Relaxed structures: Ir3Nb on amorphous SiO2

The learned potential PET-MAD made the oxide and the electrode by melting and quenching. DFT then relaxed the atoms toward forces of 0.1 eV/Å.

A periodic stack of oxide and electrode (Ir60Nb20O68Si34), relaxed in r2SCAN:
182
Lattice="10.5 0 0 0 10.5 0 0 0 25.1958" pbc="T T T"
Si 6.528 5.013 0.267
Si 3.822 6.107 0.417
Si 4.015 0.314 0.626
O 5.327 9.822 0.572
O 9.207 2.934 0.696
O 7.919 10.013 0.76
O 3.024 4.764 0.924
O 5.347 5.907 0.85
Si 0.326 7.252 0.916
O 9.207 7.323 1.004
O 2.701 9.937 0.96
O 0.692 5.683 1.057
O 3.3 7.409 1.161
O 7.722 5.035 1.363
O 1.055 3.002 1.56
O 4.034 1.471 1.739
Si 1.614 4.529 1.706
Si 2.62 8.644 1.902
Si 10.075 2.409 2.007
Si 8.379 6.35 2.006
O 9.888 0.759 2.065
O 1.062 8.173 2.062
Si 8.361 0.151 2.194
O 7.56 1.521 2.498
O 5.65 3.377 2.631
O 7.185 7.215 2.663
Si 4.48 2.289 3.035
O 9.479 5.937 3.104
O 3.498 9.056 3.235
O 1.619 4.723 3.341
O 8.004 9.597 3.403
Si 6.707 2.449 3.494
O 9.783 2.964 3.511
O 3.491 6.571 3.753
O 3.311 2.933 3.887
Si 7.374 8.182 3.937
O 5.49 1.472 4.055
Si 4.17 8.001 4.281
O 5.79 8.254 4.53
O 7.511 3.324 4.551
Si 2.189 3.825 4.581
Si 9.697 6.315 4.657
O 0.742 6.87 4.909
O 8.509 7.465 4.911
Si 9.11 3.277 5.042
Si 2.353 6.589 4.996
O 9.497 4.885 5.401
O 1.324 2.854 5.489
O 2.579 5.076 5.645
O 3.215 7.866 5.659
Ir 9.04 1.947 7.063
Ir 6.049 8.51 7.332
Nb 0.891 2.456 7.364
Ir 6.561 2.873 7.532
Ir 6.946 5.84 7.707
Ir 2.274 4.775 7.886
Ir 5 0.697 8.085
Ir 7.692 0.027 8.197
Nb 4.506 6.38 8.316
Ir 8.353 8.006 8.264
Ir 2.309 0.676 8.421
Ir 10.126 6.149 8.392
Nb 8.668 3.978 8.595
Ir 10.331 10.273 8.719
Ir 3.888 8.877 8.816
Nb 3.577 2.862 9.039
Ir 2.013 7.063 9.001
Ir 5.705 4.261 9.477
Ir 0.936 3.72 9.808
Ir 6.348 8.787 9.815
Nb 6.451 1.584 9.914
Ir 9.174 1.763 9.902
Nb 7.477 6.419 10.242
Ir 10.114 8.028 10.207
Ir 1.855 9.358 10.268
Ir 3.291 5.292 10.468
Ir 3.883 0.574 10.6
Nb 1.075 1.22 10.888
Nb 8.518 9.879 10.889
Ir 9.789 5.491 10.988
Ir 7.724 3.754 11.07
Nb 4.428 7.628 11.073
Ir 1.54 7.063 11.654
Ir 2.691 3.045 11.786
Ir 5.243 2.786 11.861
Ir 5.679 5.357 11.908
Ir 5.879 10.245 12.121
Ir 9.982 2.946 12.165
Ir 6.764 7.727 12.407
Ir 0.489 9.498 12.557
Ir 3.217 9.246 12.682
Ir 7.669 1.696 12.753
Nb 9.504 7.382 12.825
Nb 1.106 4.97 12.999
Ir 3.509 6.329 13.244
Ir 8.095 5.209 13.26
Nb 3.898 1.123 13.509
Ir 8.157 9.691 13.482
Nb 9.993 0.927 13.908
Ir 1.471 2.635 14.102
Ir 3.813 3.955 14.193
Nb 6.263 2.988 14.472
Ir 5.769 5.773 14.511
Nb 1.78 7.8 14.491
Nb 4.984 8.357 14.537
Ir 1.82 0.003 14.732
Ir 6.136 0.204 14.668
Nb 9.287 3.543 14.925
Ir 10.235 5.997 14.887
Ir 7.753 7.482 14.945
Ir 9.985 8.934 15.285
Ir 3.25 1.929 16.019
Ir 3.625 6.255 15.965
Ir 8.357 0.78 16.055
Nb 1.718 4.22 16.168
Ir 0.473 1.765 16.329
Ir 4.033 9.88 16.416
Ir 5.119 4.036 16.507
Ir 5.665 1.502 16.738
Ir 7.259 5.68 16.72
Ir 7.643 3.154 16.831
Ir 1.086 6.776 16.877
Ir 6.552 9.111 17.065
Ir 1.248 9.92 17.14
Ir 9.851 4.625 17.153
Ir 9.072 7.38 17.233
Ir 3.018 8.064 17.728
Nb 5.558 6.99 17.774
Nb 9.242 9.901 17.848
Ir 0.554 8.222 18.851
O 7.791 10.499 19.254
Si 6.816 8.912 19.606
O 9.491 1.731 19.653
O 1.802 1.89 19.814
O 6.252 7.11 19.762
O 4.474 2.482 20.064
O 7.07 2.568 20.145
Si 8.025 1.277 20.241
O 1.394 5.642 20.406
Si 0.33 1.956 20.515
O 5.638 4.774 20.704
Si 3.099 2.096 20.804
Si 5.731 3.163 20.84
O 5.869 9.661 20.819
O 7.954 8.582 20.917
Si 6.391 6.157 21.124
O 0.151 3.409 21.238
Si 1.401 4.391 21.523
O 0.295 0.754 21.571
O 3.163 7.202 21.578
O 7.874 0.634 21.735
O 3.346 0.797 21.728
O 2.693 3.426 21.673
O 7.843 5.659 21.694
Si 1.649 6.703 21.654
Si 7.151 9.649 21.892
O 0.685 7.952 21.994
O 5.633 7.04 22.26
O 5.645 2.732 22.41
O 1.418 5.471 22.752
Si 4.175 7.48 22.806
Si 3.236 0.013 23.132
Si 0.254 0.505 23.154
Si 8.453 5.75 23.219
O 3.977 9.062 23.159
O 9.076 7.216 23.326
O 8.007 2.839 23.442
Si 10.321 8.2 23.368
O 9.777 9.735 23.441
O 6.89 9.363 23.481
O 1.685 10.386 23.536
Si 6.464 2.586 23.794
O 9.561 4.654 23.774
O 10.42 1.926 23.86
O 3.791 6.487 24.031
O 7.157 5.724 24.163
O 3.846 0.926 24.329
Si 9.357 3.098 24.281
O 6.468 1.169 24.497
O 0.738 7.837 24.658
O 5.952 3.602 24.941
Si 6.685 10.149 24.909

A periodic stack of oxide and electrode (Ir60Nb20O68Si34), relaxed in r2SCAN:
182
Lattice="10.5 0 0 0 10.5 0 0 0 27.0198" pbc="T T T"
O 4.992 5.288 0.284
Si 3.228 8.433 0.367
Si 4.901 3.723 0.685
O 6.431 3.192 0.805
O 9.105 3.95 0.79
O 7.088 9.936 0.81
Si 10.498 4.802 0.897
Si 5.58 6.639 0.957
O 1.288 3.861 1.204
O 4.34 7.642 1.25
O 2.369 9.413 1.323
Si 7.884 3.169 1.545
O 8.318 1.623 1.724
O 2.211 1.509 1.913
O 3.905 3.585 1.973
Si 7.654 0.191 2.11
O 10.311 5.894 2.09
Si 2.353 3.097 2.153
O 6.452 6.215 2.256
Si 2.126 10.497 2.491
O 8.71 9.731 2.845
O 7.61 3.892 2.973
O 6.392 0.441 3.091
O 0.706 10.3 3.214
Si 7.149 5.364 3.448
Si 10.043 6.366 3.624
O 3.298 10.308 3.601
O 1.977 3.473 3.684
O 10.332 7.928 3.842
Si 9.952 9.501 3.861
O 8.48 6.095 4.006
O 4.626 7.572 4.192
O 5.956 5.219 4.558
O 0.597 5.557 4.57
Si 6.377 0.445 4.707
Si 1.862 4.604 4.824
O 3.273 5.389 4.955
Si 4.688 6.12 4.955
Si 3.552 0.344 5.092
O 4.963 1.128 5.149
O 7.672 1.218 5.237
O 6.315 9.373 5.237
O 9.569 9.986 5.351
Si 5.045 8.435 5.531
O 2.302 1.191 5.582
O 10.208 1.911 5.726
O 3.805 9.442 6.001
Si 9.001 0.828 6.199
O 1.631 3.733 6.198
Si 1.187 2.128 6.278
O 5.082 6.963 6.393
Ir 6.948 3.022 7.439
O 1.311 1.948 7.878
Ir 1.051 8.834 8.233
Ir 7.995 5.088 8.285
Nb 3.632 9.452 8.323
Ir 8.331 1.087 8.407
Nb 5.279 5.869 8.384
Ir 4.678 3.407 8.479
Ir 9.037 9.094 8.534
Nb 2.074 4.041 8.602
Ir 10.178 6.529 8.716
Ir 6.43 9.563 8.674
Ir 2.367 6.733 8.918
Ir 3.071 1.444 9.15
Nb 0.331 0.734 9.322
Ir 7.404 7.304 9.252
Ir 9.752 3.335 9.387
Ir 5.458 1.098 9.58
Nb 6.887 3.314 9.955
Ir 4.685 7.757 10.077
Ir 3.822 5.175 10.407
Ir 2.487 9.454 10.517
Ir 1.008 5.187 10.585
Nb 0.032 8.392 10.616
Nb 8.956 5.51 10.929
Ir 1.435 2.722 10.981
Ir 6.338 5.721 11.049
Ir 8.774 10.257 10.967
Ir 6.196 9.546 11.295
Nb 9.32 2.17 11.619
Ir 2.376 7.079 11.69
Nb 3.59 1.252 11.778
Ir 6.598 1.532 11.842
Ir 8.035 7.83 11.798
Ir 0.896 0.383 12.113
Ir 5.059 3.61 12.151
Ir 4.055 8.927 12.481
Ir 7.648 3.882 12.604
Ir 2.588 4.221 12.795
Ir 10.406 6.896 12.774
Ir 10.423 4.226 12.889
Nb 4.594 6.27 12.973
Ir 7.573 10.477 13.535
Ir 1.716 8.713 13.617
Nb 9.805 9.397 13.58
Ir 7.965 6.235 13.822
Ir 6.221 8.282 13.906
Ir 10.236 1.762 14.106
Ir 4.802 0.144 14.25
Ir 3.841 2.633 14.288
Ir 2.126 6.216 14.305
Ir 5.888 4.541 14.529
Nb 2.131 0.592 14.59
Nb 6.574 2.027 14.824
Ir 8.833 3.952 15.06
Nb 1.239 3.558 15.181
Nb 3.758 8.246 15.154
Nb 10.153 6.311 15.426
Ir 8.472 8.359 15.607
Ir 8.919 0.485 15.916
Nb 3.781 5.014 16.049
Nb 6.447 6.657 15.97
Ir 0.479 9.309 16.051
Nb 6.365 9.728 16.19
Ir 4.177 1.399 16.66
Ir 0.903 1.233 16.802
Ir 6.754 3.83 16.871
Ir 1.975 7.279 16.875
Ir 2.833 9.775 17.076
Nb 9.221 2.803 17.208
Ir 6.852 1.374 17.424
Ir 2.255 3.219 17.513
Ir 0.59 5.138 17.535
Ir 8.541 5.385 17.54
Ir 4.485 7.739 17.638
Ir 9.824 7.617 17.664
Ir 7.189 7.922 18.052
Ir 4.675 3.328 18.2
Ir 5.843 5.683 18.322
Ir 5.173 10.071 18.31
Ir 3.232 5.497 18.43
O 10.434 7.637 19.755
O 0.677 2.246 20.392
O 0.211 5.034 20.684
O 1.474 10.017 20.683
Si 0.412 8.781 20.891
Si 10.154 6.51 20.997
Si 1.346 1.051 21.317
Si 0.078 3.513 21.264
O 9.515 9.473 21.337
O 9.021 3.197 21.464
O 8.623 6.45 21.529
O 2.681 1.778 21.92
O 0.602 7.507 21.951
O 6.438 2.996 22.088
O 3.489 7.087 22.245
O 8.123 0.844 22.369
Si 7.948 2.429 22.382
O 6.285 7.622 22.379
O 0.309 0.841 22.566
Si 9.444 10.467 22.608
O 0.902 3.535 22.671
O 3.324 4.456 22.65
Si 7.574 6.691 22.757
Si 2.451 3.095 22.894
Si 4.81 7.66 23.065
O 6.91 5.338 23.301
Si 3.269 5.902 23.401
Si 6.552 3.807 23.532
O 4.509 9.139 23.64
O 7.948 3.019 23.93
O 8.419 7.319 23.973
O 9.427 9.731 24.019
O 4.603 6.468 24.214
O 2.814 2.616 24.391
O 5.313 3.529 24.496
O 2.035 5.878 24.453
Si 9.363 8.327 24.797
O 4.786 0.941 24.875
O 0.33 7.73 25.008
Si 4.887 9.848 25.044
Si 4.264 2.44 25.081
O 6.42 9.454 25.366
Si 1.252 6.603 25.686
O 3.93 9.338 26.242
O 8.748 8.624 26.258
O 0.329 5.553 26.517
O 4.122 2.809 26.632
Si 7.206 8.86 26.645
O 2.274 7.323 26.706
O 6.592 7.413 27

A periodic stack of oxide and electrode (Ir60Nb20O68Si34), relaxed in r2SCAN:
182
Lattice="10.5 0 0 0 10.5 0 0 0 27.8963" pbc="T T T"
O 5.276 1.478 0.122
O 8.345 8.462 0.519
Si 9.764 7.684 0.804
Si 6.885 8.905 1.05
O 3.159 0.347 1.13
Si 5.877 1.33 1.609
O 0.098 8.798 1.583
O 9.964 6.329 1.726
O 6.698 10.432 1.69
O 6.674 7.749 2.138
O 6.504 2.757 2.174
O 1.047 0.481 2.389
O 2.089 6.082 2.362
O 4.251 4.399 2.473
Si 2.656 0.782 2.638
O 4.571 1.617 2.69
Si 0.535 5.745 2.822
Si 0.087 9.801 2.815
Si 5.139 3.17 3.046
O 0.456 4.134 3.024
Si 3.463 5.686 3.139
O 2.273 2.245 3.344
O 4.536 6.892 3.276
O 9.13 10.389 3.304
Si 6.056 7.367 3.534
O 3.187 10.141 3.705
Si 0.916 2.904 3.993
O 0.672 9.037 4.111
O 10.039 2.095 4.33
O 6.966 6.234 4.292
O 0.189 6.369 4.28
O 6.224 8.685 4.467
O 5.373 3.449 4.6
O 3.006 5.371 4.64
Si 9.078 0.821 4.653
O 7.525 1.188 5.055
Si 3.49 10.091 5.296
O 4.648 0.757 5.45
O 1.493 3.361 5.452
Si 0.592 9.432 5.675
Si 2.4 4.611 5.924
Si 7.357 6.076 5.856
Si 0.048 6.49 5.888
O 9.835 10.478 5.857
Si 6.181 1.003 6.016
Si 5.85 8.747 6.045
O 4.225 8.777 5.987
O 2.028 10.137 6.047
Si 5.339 3.735 6.212
O 8.948 6.058 6.174
O 0.255 8.021 6.407
O 6.492 4.865 6.474
O 1.262 5.614 6.581
O 3.808 4.132 6.666
O 6.642 7.409 6.655
O 6.473 10.065 6.752
O 5.955 2.371 6.861
Ir 9.48 1.512 8.555
Nb 6.797 7.202 8.855
Nb 0.612 2.984 9.754
Ir 5.798 2.852 10.101
Ir 3.363 3.986 10.146
Ir 0.818 5.39 10.073
Ir 5.58 5.505 10.139
Nb 4.852 0.459 10.2
Ir 7.615 0.825 10.227
Ir 0.223 7.941 10.186
Ir 5.114 8.383 10.171
Nb 0.018 10.467 10.229
Ir 8.748 6.139 10.332
Ir 8.124 8.733 10.34
Ir 8.536 3.281 10.403
Nb 3.142 6.584 10.524
Ir 2.505 9.274 10.743
Ir 2.4 1.521 10.807
Ir 10.368 2.181 12.109
Ir 7.117 4.631 12.089
Nb 6.607 7.185 12.111
Ir 6.392 9.892 12.151
Nb 6.893 2.038 12.319
Ir 1.928 4.47 12.312
Nb 9.813 4.831 12.292
Ir 4.434 2.919 12.36
Nb 9.605 7.931 12.447
Ir 1.627 7.38 12.51
Ir 8.953 10.458 12.546
Ir 3.906 0.204 12.638
Ir 4.548 5.532 12.688
Ir 4.199 8.157 12.682
Ir 1.082 10.294 12.715
Nb 2.292 1.973 13.526
Ir 8.5 3.221 14.063
Ir 8.145 6.027 14.178
Ir 7.734 8.663 14.283
Ir 7.442 0.828 14.623
Ir 10.194 1.11 14.61
Ir 0.5 3.662 14.552
Ir 3.443 4.077 14.581
Nb 6.096 4.281 14.569
Ir 0.297 6.336 14.621
Ir 2.583 9.226 14.615
Nb 5.338 9.662 14.62
Ir 3 6.611 14.67
Ir 5.674 6.948 14.7
Ir 10.398 9.041 14.733
Ir 4.902 1.788 14.808
Ir 2.05 2.251 16.173
Ir 7.177 2.794 16.33
Ir 9.014 7.492 16.284
Nb 9.334 4.848 16.367
Nb 1.801 4.829 16.533
Nb 1.296 7.817 16.583
Ir 4.044 8.056 16.616
Nb 3.474 0.052 16.679
Nb 8.825 10.183 16.705
Ir 9.83 2.388 16.77
Ir 4.306 5.373 16.811
Ir 7.024 5.776 16.844
Ir 6.112 0.544 16.906
Ir 0.95 10.468 16.875
Ir 6.693 8.491 16.991
Nb 4.438 2.886 17.24
Ir 0.971 3.443 18.534
Ir 0.655 6.078 18.607
Ir 10.278 8.654 18.593
Ir 2.921 1.466 18.686
Ir 5.197 6.92 18.692
Ir 4.801 9.58 18.693
Ir 10.014 0.873 18.798
Ir 7.961 2.472 18.84
Ir 5.933 4.322 18.765
Ir 8.815 4.832 18.802
Ir 2.679 7.962 18.825
Nb 8.077 7.333 18.876
Ir 7.475 10.198 18.957
Ir 5.567 1.61 19.173
Nb 3.092 5.439 19.18
Si 0.608 8.956 20.699
O 8.038 10.298 20.942
O 0.916 0.071 21.015
O 2.08 8.278 21.214
O 7.504 7.699 21.319
O 3.3 5.951 21.6
Si 8.426 9.067 21.837
O 5.867 5.555 21.925
O 4.807 8.008 21.9
O 9.984 8.562 21.856
Si 6.195 7.149 22.149
Si 3.233 7.566 22.06
O 1.609 2.243 22.207
O 3.871 3.586 22.445
Si 1.067 0.742 22.457
Si 4.422 5.094 22.504
Si 2.46 3.203 23.175
O 8.024 9.357 23.385
O 10.264 0.639 23.479
O 1.981 10.354 23.533
O 1.594 4.532 23.58
O 2.858 7.597 23.644
O 6.546 7.287 23.726
O 4.396 5.586 24.055
Si 7.341 8.452 24.512
O 2.773 2.432 24.56
Si 0.712 10.359 24.601
Si 3.532 6.72 24.841
O 10.468 6.123 24.995
Si 1.191 5.056 25.08
O 0.304 8.892 25.135
O 6.299 9.337 25.382
O 8.456 7.769 25.462
O 2.422 5.92 25.702
Si 10.04 7.55 25.671
O 0.955 0.924 25.818
Si 1.845 2.293 25.884
O 4.34 7.659 25.864
O 0.981 3.69 25.977
Si 5.079 8.995 26.386
O 4.008 10.209 26.555
O 2.865 2.103 27.118
O 10.363 7.374 27.246
Si 3.79 0.893 27.649
O 5.739 8.733 27.838
